Relaxed point defects in In2SiSe4 (I222)

Each is one defect in a periodic cell, named by the atoms that it adds and removes. Nearby atoms may have rearranged, and its site needn't be the most stable one. Unless it was free, the lattice is the bulk crystal's, which may come from another functional.

One In vacancy (In15Se32Si8, charge +1), loosely relaxed in r2SCAN+rVV10:
55
Lattice="0 0 -12.868 7.9735 -7.8505 -6.434 -7.9735 -7.8505 -6.434" pbc="T T T"
Si -0.163 -11.865 -22.521
Se 1.129 -13.173 -21.163
Se -1.304 -10.428 -21.179
Se 2.723 -9.325 -20.503
In -0.067 -11.781 -19.296
In 0.036 -7.881 -19.283
Si 3.951 -7.872 -19.193
Se -2.777 -9.31 -18.129
Se -5.029 -6.493 -17.996
Se 2.582 -6.502 -17.915
Se 5.246 -9.019 -17.683
Se -1.261 -13.176 -17.44
Se 1.167 -10.448 -17.429
In -3.893 -8.075 -16.186
Si -0.025 -11.839 -16.037
In 3.749 -7.732 -15.988
In -3.739 -4.024 -15.801
Se 1.508 -13.05 -14.844
Se -1.518 -10.741 -14.699
Se 1.369 -5.14 -14.702
Se -1.239 -2.544 -14.709
Se -2.439 -6.731 -14.48
Se -5.218 -9.184 -14.288
Se 2.453 -9.137 -14.112
Se 5.025 -6.532 -14.088
Si -3.831 -7.837 -13.053
In -0.072 -9.504 -12.946
In 7.897 -7.843 -12.856
In 0.068 -3.83 -12.87
Si 3.787 -7.856 -12.683
In 0.674 -13.175 -12.465
Se -5.068 -6.473 -11.697
Se -2.507 -9.113 -11.611
Se 5.158 -9.207 -11.44
Se 2.422 -6.734 -11.251
Se -1.481 -13.098 -11.054
Se 1.353 -10.792 -11.104
Se -1.271 -5.168 -11.091
Se 1.347 -2.585 -10.997
In -3.839 -3.784 -9.906
In -3.802 -7.654 -9.792
In 3.787 -4.167 -9.703
Si -0.004 -3.888 -9.672
In 3.933 -7.982 -9.505
Se 1.215 -5.254 -8.266
Se -1.273 -2.56 -8.278
Se -5.261 -9.004 -8.094
Se -2.559 -6.502 -7.879
Se 5.219 -6.605 -7.745
Si -3.919 -7.879 -6.641
In -0.026 -3.895 -6.436
Se -1.242 -5.217 -4.564
Se 1.279 -2.547 -4.637
Si 0.041 -3.865 -3.21
In 3.844 -3.819 -3.154

One In vacancy (In15Se32Si8, charge -1), relaxed in r2SCAN+rVV10:
55
Lattice="0 0 -12.868 7.9735 -7.8505 -6.434 -7.9735 -7.8505 -6.434" pbc="T T T"
Si -0.041 -11.835 -22.536
Se 1.245 -13.142 -21.138
Se -1.286 -10.493 -21.138
In -0.017 -11.818 -19.3
Si -3.998 -7.92 -19.322
In 0 -7.931 -19.307
Si 4.002 -7.918 -19.283
Se -2.714 -9.25 -17.937
Se 5.303 -9.199 -17.897
Se -5.277 -6.607 -17.943
Se 2.697 -6.603 -17.903
Se 1.274 -10.498 -17.474
Se -1.239 -13.156 -17.449
Si 0.053 -11.842 -16.063
In -4.003 -7.917 -16.119
In 4.003 -7.911 -16.077
In -3.998 -4.024 -16.14
Si -0.041 -3.999 -16.077
In 3.951 -3.957 -16.043
Se 1.355 -13.16 -14.723
Se -1.242 -10.548 -14.673
Se 1.25 -5.29 -14.684
Se -1.323 -2.67 -14.732
Se -5.266 -9.235 -14.261
Se -2.689 -6.622 -14.283
Se 2.725 -9.241 -14.236
Se 5.263 -6.587 -14.226
In 0.009 -11.987 -12.866
Si -3.976 -7.916 -12.891
In 0.011 -7.947 -12.872
In 0.002 -3.871 -12.872
Si 3.989 -7.915 -12.849
Se -2.714 -9.231 -11.495
Se 5.276 -9.224 -11.47
Se -5.252 -6.581 -11.521
Se 2.699 -6.61 -11.468
Se 1.256 -10.551 -11.064
Se -1.245 -5.295 -11.06
Se -1.327 -13.171 -11.001
Se 1.346 -2.689 -11.012
In -4.008 -7.91 -9.66
In -3.943 -3.952 -9.719
Si 0.045 -4.002 -9.668
In 3.992 -7.916 -9.623
In 4.015 -4.036 -9.574
Se 1.274 -5.344 -8.259
Se -1.248 -2.677 -8.287
Se -5.296 -9.207 -7.835
Se 2.715 -9.249 -7.797
Se -2.69 -6.611 -7.838
Se 5.285 -6.62 -7.802
In 0.014 -0.058 -6.451
In -0.014 -4.014 -6.438
Se -1.288 -5.341 -4.605
Se 1.253 -2.691 -4.602

One In vacancy (In15Se32Si8, charge -3), relaxed in r2SCAN+rVV10:
55
Lattice="0 0 -12.868 7.9735 -7.8505 -6.434 -7.9735 -7.8505 -6.434" pbc="T T T"
In -3.777 -11.843 -22.549
Se -1.24 -10.437 -21.158
Se 1.246 -13.108 -21.146
In -0.002 -11.773 -19.304
In 0.015 -7.863 -19.295
Se 5.314 -9.129 -17.989
Se -2.669 -9.128 -17.941
Se -5.188 -6.479 -17.856
Se 2.737 -6.507 -17.902
Se -1.231 -13.114 -17.45
Se 1.257 -10.445 -17.463
In 3.791 -11.857 -16.054
In -3.772 -11.708 -16.075
In 4.086 -7.855 -16.117
In -3.883 -7.831 -16.055
Si 0.003 -3.92 -16.07
Si 0.01 -11.772 -15.958
Se -1.396 -10.513 -14.758
Se 1.401 -13.011 -14.722
Se 1.24 -5.267 -14.7
Se -1.235 -2.563 -14.709
Se -5.231 -9.186 -14.276
Se 2.787 -9.218 -14.322
Se -2.654 -6.563 -14.179
Se 5.304 -6.565 -14.228
In 0.011 -15.014 -12.876
In 0.011 -8.536 -12.864
Si -3.976 -7.88 -12.858
Si 3.98 -7.878 -12.882
In -7.964 -7.848 -12.874
In 0.001 -3.913 -12.868
Se 2.649 -6.562 -11.567
Se 5.235 -9.172 -11.454
Se -5.303 -6.569 -11.511
Se -2.778 -9.214 -11.416
Se -1.391 -13.024 -10.997
Se 1.408 -10.528 -11.005
Se -1.231 -5.277 -11.035
Se 1.239 -2.566 -11.03
Si 0.009 -11.775 -9.783
In 3.785 -11.699 -9.666
In 3.879 -7.82 -9.684
Si 0 -3.922 -9.668
In -4.093 -7.869 -9.621
Se 1.283 -5.223 -8.263
Se -1.292 -2.618 -8.27
Se 5.198 -6.481 -7.886
Se 2.674 -9.128 -7.796
Se -2.732 -6.523 -7.849
Se -5.314 -9.14 -7.74
Si -3.99 -7.819 -6.425
Si 3.997 -7.816 -6.447
In -0.012 -3.925 -6.437
Se -1.284 -5.229 -4.597
Se 1.283 -2.621 -4.614

One In vacancy (In15Se32Si8, charge -2, atomic moments summing to 0.6 μB), relaxed in r2SCAN+rVV10:
55
Lattice="0 0 -12.868 7.9735 -7.8505 -6.434 -7.9735 -7.8505 -6.434" pbc="T T T"
Se 1.245 -13.108 -21.153
Se -1.239 -10.438 -21.165
In 0.007 -15.693 -19.31
In -0.003 -11.774 -19.304
In 0.01 -7.87 -19.295
Se -2.709 -9.147 -17.959
Se 5.362 -9.085 -17.965
Se -5.203 -6.472 -17.856
Se 2.733 -6.502 -17.909
Se 1.252 -10.446 -17.453
Se -1.233 -13.118 -17.447
In -3.845 -11.75 -16.058
In -3.908 -7.863 -16.059
In 4.071 -7.832 -16.111
Si 0.003 -3.92 -16.066
Si 0.004 -11.775 -15.975
In 3.882 -11.815 -16.049
Se 1.431 -12.989 -14.724
Se -1.415 -10.554 -14.734
Se 1.286 -5.234 -14.702
Se -1.272 -2.595 -14.706
Se -5.237 -9.2 -14.262
Se 2.78 -9.228 -14.322
Se -2.618 -6.607 -14.208
Se 5.264 -6.547 -14.209
In 0.013 -14.678 -12.867
In 0.013 -8.803 -12.873
Si -3.96 -7.882 -12.869
Si 3.963 -7.885 -12.868
In 0.005 -3.913 -12.869
Se 5.245 -9.184 -11.463
Se 2.604 -6.615 -11.54
Se -5.269 -6.547 -11.532
Se -2.763 -9.21 -11.412
Se -1.417 -12.996 -11.006
Se 1.43 -10.561 -11.02
Se -1.274 -5.241 -11.036
Se 1.284 -2.598 -11.033
Si 0.012 -11.773 -9.767
In -3.86 -11.805 -9.699
In 3.864 -11.74 -9.677
In 3.898 -7.852 -9.679
Si 0.003 -3.92 -9.674
In -4.083 -7.839 -9.628
Se 1.258 -5.245 -8.265
Se -1.267 -2.596 -8.274
Se 5.218 -6.486 -7.885
Se -5.371 -9.08 -7.763
Se 2.709 -9.148 -7.778
Se -2.727 -6.516 -7.841
Si -4.011 -7.814 -6.436
Si 4.015 -7.817 -6.435
In -0.014 -3.928 -6.435
Se -1.263 -5.253 -4.592
Se 1.262 -2.601 -4.61

One Si vacancy (In16Se32Si7, charge -2, atomic moments summing to 1.2 μB), relaxed in r2SCAN+rVV10:
55
Lattice="0 0 -12.868 7.9735 -7.8505 -6.434 -7.9735 -7.8505 -6.434" pbc="T T T"
In 3.785 -11.821 -22.532
Si -0.102 -11.762 -22.331
Se 1.242 -13.012 -20.939
Se -1.463 -10.552 -20.913
In -6.796 -7.853 -19.302
In -0.012 -11.723 -19.083
Se 5.31 -9.124 -17.93
Se 2.675 -6.561 -17.929
Se -2.608 -9.446 -17.667
Se -5.368 -6.258 -17.662
Se 1.326 -10.448 -17.287
Se -1.115 -13.206 -17.236
In -3.989 -7.855 -16.241
In -3.778 -11.757 -16.107
In 3.992 -7.846 -16.101
Si 0.106 -11.79 -15.895
Se 1.122 -5.345 -14.93
Se -1.327 -2.592 -14.887
Se 1.465 -12.996 -14.473
Se -1.245 -10.538 -14.51
Se -5.252 -9.152 -14.276
Se 2.727 -9.177 -14.251
Se -2.713 -6.556 -14.286
Se 5.254 -6.522 -14.247
In 0.012 -3.866 -13.089
In -7.83 -7.853 -12.868
In -0.132 -7.852 -12.87
Si -3.984 -7.848 -12.872
Si 3.987 -7.848 -12.872
In 0.011 -11.827 -12.65
Se 5.244 -9.174 -11.487
Se -2.721 -9.137 -11.453
Se -5.251 -6.548 -11.464
Se 2.721 -6.521 -11.494
Se 1.465 -2.702 -11.263
Se -1.237 -5.16 -11.229
Se -1.327 -13.101 -10.852
Se 1.126 -10.354 -10.807
Si 0.105 -3.907 -9.839
In 3.973 -7.855 -9.638
In -3.78 -3.952 -9.636
In -3.993 -7.844 -9.495
Se -1.123 -2.494 -8.498
Se 1.327 -5.247 -8.447
Se -5.364 -9.447 -8.072
Se -2.603 -6.258 -8.073
Se 2.664 -9.136 -7.802
Se 5.303 -6.571 -7.818
In -0.014 -3.974 -6.652
In -1.185 -7.857 -6.44
Si 3.987 -7.848 -6.437
Se -1.462 -5.148 -4.824
Se 1.246 -2.687 -4.797
Si -0.104 -3.935 -3.406
In 3.781 -3.887 -3.2

One Si vacancy (In16Se32Si7, charge -4), relaxed in r2SCAN+rVV10:
55
Lattice="0 0 -12.868 7.9735 -7.8505 -6.434 -7.9735 -7.8505 -6.434" pbc="T T T"
In 3.76 -11.925 -22.635
Si -0.115 -11.786 -22.402
Se 1.21 -13.036 -20.989
Se -1.455 -10.542 -21.004
In -0.642 -7.854 -19.295
In -0.046 -11.709 -19.152
Se 5.277 -9.142 -17.929
Se 2.677 -6.562 -17.926
Se -2.572 -9.412 -17.706
Se -5.412 -6.288 -17.684
Se 1.336 -10.46 -17.374
Se -1.129 -13.192 -17.292
In -3.985 -7.854 -16.328
In -3.749 -11.64 -16.219
In 3.986 -7.848 -16.105
Si 0.116 -11.772 -15.967
Se 1.127 -5.317 -14.868
Se -1.341 -2.592 -14.804
Se 1.452 -13.005 -14.559
Se -1.218 -10.51 -14.57
Se -5.243 -9.139 -14.276
Se -2.703 -6.575 -14.292
Se 2.735 -9.18 -14.247
Se 5.245 -6.523 -14.25
In 0.023 -3.848 -13.015
In -0.164 -7.853 -12.866
In -7.779 -7.849 -12.872
Si -3.973 -7.85 -12.87
Si 3.989 -7.849 -12.869
In 0.019 -11.844 -12.725
Se 5.244 -9.171 -11.485
Se -5.243 -6.562 -11.461
Se 2.731 -6.52 -11.492
Se -2.705 -9.124 -11.448
Se -1.213 -5.185 -11.172
Se 1.458 -2.694 -11.177
Se -1.334 -13.107 -10.936
Se 1.133 -10.381 -10.871
Si 0.116 -3.925 -9.771
In 3.984 -7.848 -9.63
In -3.75 -4.069 -9.523
In -3.979 -7.847 -9.408
Se 1.331 -5.232 -8.358
Se -1.136 -2.506 -8.45
Se -5.399 -9.417 -8.05
Se -2.555 -6.29 -8.037
Se 2.676 -9.142 -7.814
Se 5.281 -6.556 -7.806
In -0.05 -3.978 -6.584
In -7.313 -7.856 -6.44
Si 3.976 -7.851 -6.437
Se -1.453 -5.158 -4.737
Se 1.209 -2.657 -4.745
Si -0.117 -3.912 -3.337
In 3.76 -3.784 -3.102

One Si vacancy (In16Se32Si7, charge -3, atomic moments summing to 0.6 μB), relaxed in r2SCAN+rVV10:
55
Lattice="0 0 -12.868 7.9735 -7.8505 -6.434 -7.9735 -7.8505 -6.434" pbc="T T T"
Si -0.114 -11.78 -22.385
Se 1.219 -13.026 -20.975
Se -1.466 -10.545 -20.982
In -7.172 -7.856 -19.301
In -0.834 -7.854 -19.303
In -0.043 -11.717 -19.135
Se 5.287 -9.146 -17.929
Se 2.677 -6.556 -17.925
Se -2.559 -9.42 -17.676
Se -5.411 -6.286 -17.673
Se 1.34 -10.466 -17.358
Se -1.135 -13.192 -17.272
In -3.986 -7.852 -16.295
In -3.752 -11.66 -16.228
In 3.989 -7.849 -16.105
In 3.759 -3.796 -15.951
Si 0.117 -11.777 -15.949
Se 1.132 -5.323 -14.889
Se -1.341 -2.599 -14.823
Se 1.464 -13.001 -14.538
Se -1.223 -10.526 -14.549
Se -5.233 -9.146 -14.279
Se -2.715 -6.567 -14.291
Se 5.255 -6.529 -14.25
Se 2.729 -9.176 -14.246
In 0.023 -3.853 -13.035
In -7.797 -7.85 -12.871
In -0.149 -7.853 -12.868
Si -3.974 -7.85 -12.865
Si 3.99 -7.848 -12.869
In 0.025 -11.839 -12.701
Se 5.252 -9.167 -11.486
Se -5.24 -6.55 -11.458
Se 2.722 -6.52 -11.498
Se -2.713 -9.136 -11.445
Se -1.22 -5.175 -11.19
Se 1.471 -2.7 -11.198
Se -1.338 -13.098 -10.917
Se 1.138 -10.373 -10.847
In 3.761 -11.911 -9.78
Si 0.117 -3.922 -9.79
In 3.977 -7.849 -9.637
In -3.754 -4.049 -9.519
In -3.985 -7.847 -9.445
Se -1.139 -2.505 -8.472
Se 1.339 -5.226 -8.375
Se -5.399 -9.416 -8.059
Se -2.548 -6.283 -8.068
Se 2.677 -9.141 -7.81
Se 5.277 -6.557 -7.813
In -0.045 -3.971 -6.602
Si 3.978 -7.85 -6.432
Se -1.462 -5.157 -4.76
Se 1.22 -2.669 -4.76
Si -0.116 -3.918 -3.355

One Si vacancy (In16Se32Si7, charge +1, atomic moments summing to 0.7 μB), relaxed in r2SCAN+rVV10:
55
Lattice="0 0 -12.868 7.9735 -7.8505 -6.434 -7.9735 -7.8505 -6.434" pbc="T T T"
In 3.863 -11.74 -22.109
In -4.197 -11.547 -22.148
Se 1.068 -13.054 -21.188
Se -1.542 -10.473 -21.02
Si 3.984 -7.957 -19.369
In -0.097 -11.799 -19.244
In -0.046 -7.909 -19.162
Se 5.349 -9.221 -18.07
Se 2.639 -6.708 -17.964
Se -2.635 -9.188 -17.752
Se 1.248 -10.45 -17.491
Se -1.214 -13.182 -17.362
In -3.988 -11.746 -16.164
In 3.992 -8.117 -16.216
In -3.902 -7.599 -16.185
Si 0.029 -11.741 -16.048
Se -1.308 -2.56 -14.898
Se 1.318 -5.149 -14.764
Se -1.354 -10.516 -14.677
Se 1.334 -13.029 -14.607
Se 2.637 -9.451 -14.357
Se -5.339 -8.95 -14.446
Se 5.127 -6.73 -14.312
Se -2.727 -6.323 -14.272
Si 3.853 -8.06 -12.957
Si -4.112 -7.683 -12.99
In -0.06 -3.737 -12.956
In -0.239 -11.945 -12.815
In -0.159 -7.888 -12.842
Se -5.449 -6.358 -11.694
Se 4.991 -9.544 -11.566
Se -2.845 -8.995 -11.596
Se 2.609 -6.713 -11.602
Se -1.322 -5.223 -11.237
Se 1 -10.444 -11.034
Se 1.181 -2.534 -11.045
Se -1.718 -12.957 -10.936
In -4.169 -7.579 -9.83
Si -0.058 -4.001 -9.784
In 3.859 -7.964 -9.715
Si -0.291 -11.724 -9.638
Se 1.26 -5.352 -8.458
Se -1.355 -2.754 -8.272
Se -5.477 -9.177 -8.224
Se -2.674 -6.282 -8.125
Se 2.619 -9.298 -7.854
Se 5.173 -6.634 -7.942
In -3.966 -4.05 -7.046
In 0.187 -4.023 -6.562
In -4.061 -7.854 -6.537
In -0.002 -0.042 -6.467
Se -5.129 -5.954 -5.017
Se -1.237 -5.234 -4.727
Se 1.417 -2.686 -4.729
Si 0.013 -3.901 -3.336

One Se vacancy (In16Se31Si8, charge +2), relaxed in r2SCAN+rVV10:
55
Lattice="0 0 -12.868 7.9735 -7.8505 -6.434 -7.9735 -7.8505 -6.434" pbc="T T T"
Se 1.342 -13.173 -21.159
Se -1.179 -10.506 -21.197
In -0.016 -11.86 -19.316
Si 3.894 -7.851 -19.294
Si -3.824 -8.092 -19.097
Se -2.305 -9.334 -17.93
Se 5.172 -9.186 -17.933
Se 2.558 -6.577 -17.938
Se -1.269 -13.183 -17.461
Se 1.327 -10.561 -17.505
In -4.231 -7.634 -16.456
In -3.8 -11.56 -16.428
Si 0.034 -11.851 -16.091
In 3.891 -7.839 -16.096
In 3.951 -11.762 -16.025
In -3.93 -3.871 -15.167
Se 1.291 -13.187 -14.711
Se -1.273 -10.527 -14.727
Se 1.258 -5.181 -14.701
Se -1.274 -2.524 -14.625
Se -2.702 -6.554 -14.462
Se -5.214 -9.1 -14.412
Se 5.21 -6.507 -14.299
Se 2.647 -9.153 -14.24
Si -3.971 -7.817 -12.955
In -0.024 -7.808 -12.999
In 0.016 -11.825 -12.887
Si 3.95 -7.815 -12.88
In 0.061 -3.898 -12.807
Se -2.676 -9.071 -11.511
Se 5.248 -9.105 -11.498
Se -5.24 -6.525 -11.516
Se 2.636 -6.492 -11.513
Se 1.471 -10.641 -11.092
Se -1.257 -13.141 -11.038
Se -1.25 -5.193 -10.985
Se 1.269 -2.503 -10.984
In -3.983 -11.776 -9.657
Si 0.097 -11.835 -9.722
In 3.946 -7.792 -9.693
In -3.993 -7.822 -9.589
Si 0.013 -3.862 -9.594
Se 1.312 -5.148 -8.211
Se -1.312 -2.557 -8.229
Se 2.583 -9.149 -7.863
Se 5.198 -6.541 -7.795
Se -5.189 -9.231 -7.681
Se -2.758 -6.559 -7.58
In -0.049 -7.99 -6.613
In 0.026 -0.065 -6.581
In 7.8 -7.871 -6.526
In -0.068 -3.924 -6.392
Se 1.244 -2.559 -4.591
Se -1.424 -5.121 -4.53
Si -0.041 -3.862 -3.21

One Se vacancy (In16Se31Si8, charge -2), relaxed in r2SCAN+rVV10:
55
Lattice="0 0 -12.868 7.9735 -7.8505 -6.434 -7.9735 -7.8505 -6.434" pbc="T T T"
Si 0.044 -11.816 -22.477
Se -1.312 -10.494 -21.167
Se 1.28 -13.058 -20.988
Si -4.439 -7.938 -19.264
Si 4.039 -7.889 -19.295
In -0.093 -11.734 -19.235
In -0.399 -7.904 -19.209
Se 5.323 -9.196 -17.912
Se -2.901 -9.086 -17.912
Se 2.718 -6.612 -17.915
Se -1.311 -13.078 -17.389
Se 1.212 -10.4 -17.427
In -4.443 -7.079 -16.396
In -3.952 -11.378 -16.148
In 4.022 -7.906 -16.084
In 3.999 -4.016 -16.106
Si -0.011 -11.757 -16.046
In -3.927 -3.967 -15.845
Se -1.204 -2.556 -14.751
Se 1.314 -13.083 -14.698
Se 1.245 -5.301 -14.724
Se -1.255 -10.453 -14.616
Se -5.265 -9.001 -14.348
Se 5.289 -6.565 -14.251
Se 2.745 -9.202 -14.231
Se -2.521 -6.535 -14.205
Si -3.913 -7.807 -12.973
In -7.769 -7.898 -12.888
In -0.077 -7.846 -12.89
In -0.055 -3.964 -12.901
In 0.017 -11.822 -12.821
Si 4.011 -7.865 -12.85
Se -2.706 -9.187 -11.545
Se -5.207 -6.518 -11.521
Se 2.751 -6.508 -11.496
Se 5.268 -9.171 -11.45
Se 1.283 -2.64 -11.089
Se -1.152 -13.216 -10.978
Se 1.353 -10.546 -10.997
Se -1.278 -5.251 -11.016
In -3.999 -7.916 -9.676
Si 0.023 -3.938 -9.654
In 4.008 -7.795 -9.632
In -3.933 -4.013 -9.586
Se 1.28 -5.269 -8.29
Se -1.25 -2.586 -8.294
Se -5.223 -9.512 -8.066
Se 2.742 -9.176 -7.82
Se 5.322 -6.559 -7.783
Se -2.964 -6.524 -7.761
In -7.496 -7.882 -6.526
In -0.001 -3.963 -6.473
Se 1.34 -2.689 -4.668
Se -1.32 -5.215 -4.62
Si 0.023 -3.938 -3.253

One Se vacancy (In16Se31Si8, charge +1, atomic moments summing to 0.7 μB), relaxed in r2SCAN+rVV10:
55
Lattice="0 0 -12.868 7.9735 -7.8505 -6.434 -7.9735 -7.8505 -6.434" pbc="T T T"
In 4.024 -11.73 -22.107
Se -1.203 -10.448 -21.2
Se 1.282 -13.145 -21.131
In -0.05 -11.803 -19.313
In -0.042 -7.897 -19.332
Si -3.871 -8.085 -19.08
Se -2.407 -9.38 -17.904
Se 5.218 -9.16 -17.931
Se 2.633 -6.531 -17.924
Se -1.277 -13.151 -17.455
Se 1.324 -10.53 -17.498
In -4.189 -7.674 -16.439
In -3.885 -11.625 -16.216
Si 0.031 -11.825 -16.095
In 3.951 -11.771 -16.088
In 3.947 -7.822 -16.089
Se 1.288 -13.162 -14.715
Se -1.249 -10.483 -14.72
Se 1.271 -5.21 -14.69
Se -1.271 -2.557 -14.655
Se -5.262 -9.106 -14.409
Se -2.713 -6.601 -14.439
Se 2.674 -9.143 -14.253
Se 5.251 -6.511 -14.267
Si -3.984 -7.844 -12.96
In 0.01 -11.809 -12.887
In -0.028 -7.821 -12.95
Si 3.966 -7.822 -12.874
In 0.033 -3.907 -12.828
Se -2.716 -9.116 -11.498
Se 5.246 -9.134 -11.488
Se -5.247 -6.539 -11.517
Se 2.673 -6.493 -11.505
Se 1.415 -10.592 -11.084
Se -1.271 -13.111 -11.038
Se -1.263 -5.224 -11.003
Se 1.273 -2.551 -10.996
Si 0.064 -11.812 -9.693
In -3.955 -11.739 -9.664
In 3.958 -7.806 -9.675
In -4.013 -7.829 -9.581
Si 0.001 -3.894 -9.615
Se 1.293 -5.19 -8.23
Se -1.308 -2.583 -8.246
Se 2.642 -9.132 -7.842
Se 5.239 -6.526 -7.805
Se -5.208 -9.243 -7.686
Se -2.812 -6.552 -7.582
In 7.84 -7.863 -6.523
In 0.024 -0.027 -6.515
Si 3.931 -7.834 -6.43
In -0.036 -3.908 -6.408
Se -1.332 -5.194 -4.561
Se 1.267 -2.579 -4.586
Si -0.012 -3.892 -3.203

One Se vacancy (In16Se31Si8, charge -1, atomic moments summing to 0.6 μB), relaxed in r2SCAN+rVV10:
55
Lattice="0 0 -12.868 7.9735 -7.8505 -6.434 -7.9735 -7.8505 -6.434" pbc="T T T"
In -3.949 -11.791 -22.502
Si 0.051 -11.797 -22.491
Se -1.273 -10.463 -21.162
Se 1.296 -13.066 -21.034
In -0.082 -11.758 -19.252
Si 4.004 -7.882 -19.304
Si -4.083 -8.04 -19.19
In -0.173 -7.902 -19.212
Se -2.654 -9.211 -17.852
Se 5.294 -9.188 -17.919
Se 2.716 -6.572 -17.927
Se -1.285 -13.107 -17.401
Se 1.265 -10.46 -17.439
In -4.408 -7.254 -16.431
In -3.958 -11.484 -16.123
In 4.018 -7.85 -16.083
Si 0.007 -11.784 -16.044
In -3.948 -3.979 -15.921
Se 1.296 -13.112 -14.676
Se 1.266 -5.264 -14.715
Se -1.24 -2.57 -14.736
Se -1.256 -10.456 -14.649
Se -5.284 -9.023 -14.373
Se 2.72 -9.164 -14.258
Se -2.606 -6.56 -14.273
Se 5.277 -6.531 -14.243
Si -3.956 -7.823 -12.967
In -7.834 -7.886 -12.905
In -0.108 -7.833 -12.912
Si 3.989 -7.85 -12.86
In -0.028 -3.956 -12.887
In 0.004 -11.8 -12.832
Se -2.736 -9.177 -11.525
Se 5.254 -9.174 -11.475
Se -5.236 -6.53 -11.504
Se 2.727 -6.507 -11.492
Se 1.259 -2.602 -11.072
Se -1.205 -13.159 -10.983
Se 1.348 -10.523 -11.018
Se -1.299 -5.235 -11.029
In 4.004 -7.808 -9.654
In -4 -3.961 -9.657
Si -0.002 -3.92 -9.656
In -4.009 -7.882 -9.638
Se 1.26 -5.256 -8.293
Se -1.278 -2.585 -8.285
Se -5.213 -9.39 -7.881
Se 2.73 -9.178 -7.837
Se 5.317 -6.562 -7.786
Se -2.86 -6.565 -7.701
In 0.004 -3.93 -6.467
Se -1.281 -5.218 -4.613
Se 1.335 -2.644 -4.645
Si 0.034 -3.921 -3.249
In 0.044 -0.077 -0.126

One interstitial In atom (In17Se32Si8, charge +3), relaxed in r2SCAN+rVV10:
57
Lattice="0 0 -12.868 7.9735 -7.8505 -6.434 -7.9735 -7.8505 -6.434" pbc="T T T"
In -3.95 -11.773 -22.505
Se -1.284 -10.398 -21.153
Se 1.28 -13.064 -21.14
In 0.019 -11.742 -19.301
Si -3.914 -7.906 -19.313
In 0.005 -7.854 -18.688
Se 5.188 -9.188 -17.981
Se -5.185 -6.515 -17.988
Se -2.684 -9.219 -17.874
Se 2.695 -6.477 -17.886
Se -1.283 -13.058 -17.474
Se 1.332 -10.447 -17.462
Si 0.006 -11.758 -16.088
In 4.016 -7.855 -16.094
In -4.017 -7.844 -16.092
Si 0.003 -3.944 -16.097
Se 1.297 -13.045 -14.693
Se -1.321 -10.436 -14.731
Se 1.329 -5.254 -14.724
Se -1.282 -2.644 -14.707
Se 2.694 -9.226 -14.301
Se -2.683 -6.479 -14.304
Se -5.183 -9.186 -14.204
Se 5.194 -6.522 -14.211
In 0.012 -7.849 -13.477
In -0.029 -11.735 -12.879
Si 3.923 -7.901 -12.871
Si -3.917 -7.798 -12.871
In 0.021 -3.961 -12.881
Se 5.248 -9.213 -11.515
Se 2.593 -6.634 -11.452
Se -5.246 -6.482 -11.521
Se -2.593 -9.06 -11.442
Se -1.267 -13.073 -11.038
Se 1.271 -10.392 -11.03
Se -1.277 -5.315 -11.036
Se 1.276 -2.641 -11.038
Si 0 -11.768 -9.654
In -4.105 -7.855 -9.661
In 4.095 -7.842 -9.663
In -3.957 -3.949 -9.682
Si -0.003 -3.943 -9.66
In 3.959 -11.747 -9.645
In -0.013 -7.857 -9.638
In 3.96 -3.947 -9.649
Se 1.268 -5.312 -8.279
Se -1.28 -2.635 -8.285
Se 2.595 -9.061 -7.877
Se -2.59 -6.647 -7.881
Se -5.233 -9.23 -7.793
Se 5.252 -6.487 -7.803
Si 3.925 -7.8 -6.45
In -7.96 -7.856 -6.447
In -0.04 -3.966 -6.438
In 0.003 -0.01 -6.434
Se -1.329 -5.265 -4.584
Se 1.295 -2.661 -4.627

One interstitial Si atom (In16Se32Si9, charge +2), relaxed in r2SCAN+rVV10:
57
Lattice="0 0 -12.868 7.9735 -7.8505 -6.434 -7.9735 -7.8505 -6.434" pbc="T T T"
Si -0.027 -11.818 -22.453
Se 1.282 -13.159 -21.123
Se -1.329 -10.56 -21.026
In -0.001 -11.913 -19.258
Si 3.895 -7.965 -19.273
In -0.006 -7.941 -19.346
Si -4.057 -7.85 -19.279
Se 5.184 -9.349 -17.867
Se -2.754 -9.165 -17.935
Se 2.641 -6.666 -17.858
Se -5.324 -6.54 -17.887
Se 1.423 -10.552 -17.485
Se -1.126 -13.208 -17.307
In -3.983 -7.842 -16.073
Si 0.006 -3.957 -16.062
In 3.958 -3.976 -16.07
Si 0.131 -11.787 -16.021
In 3.965 -7.924 -16.03
Se -1.197 -10.446 -14.73
Se -1.286 -2.603 -14.722
Se 1.286 -5.24 -14.634
Se 1.463 -13 -14.541
Se -2.634 -6.528 -14.278
Se 2.708 -9.277 -14.186
Se -5.223 -9.145 -14.197
Se 5.267 -6.623 -14.222
Si -3.903 -7.813 -12.88
In -0.019 -3.88 -12.865
In -0.065 -11.731 -12.783
Si 4.017 -7.922 -12.799
In -0.007 -7.839 -12.849
In -0.022 -0.044 -12.722
Se -5.194 -6.405 -11.501
Se 5.318 -9.202 -11.419
Se -2.685 -9.127 -11.448
Se 2.722 -6.597 -11.45
Se -1.424 -5.208 -11.057
Se -1.301 -13.129 -10.997
Se 1.21 -10.431 -10.947
Se 1.178 -2.611 -10.944
In -3.98 -3.963 -10.449
In -4.047 -7.867 -9.65
In 4.003 -3.98 -9.681
In 3.982 -7.915 -9.593
Si -0.109 -3.963 -9.608
Se 1.204 -5.322 -8.314
Se -1.423 -2.733 -8.159
Se 2.661 -9.28 -7.806
Se -5.335 -9.14 -7.816
Se -2.782 -6.485 -7.82
Se 5.213 -6.62 -7.709
Si -4.059 -4.002 -7.745
In 0.05 -4.022 -6.392
In 0.021 -0.057 -6.449
Se -1.241 -5.326 -4.562
Se 1.302 -2.655 -4.593
In -3.959 -3.947 -3.374
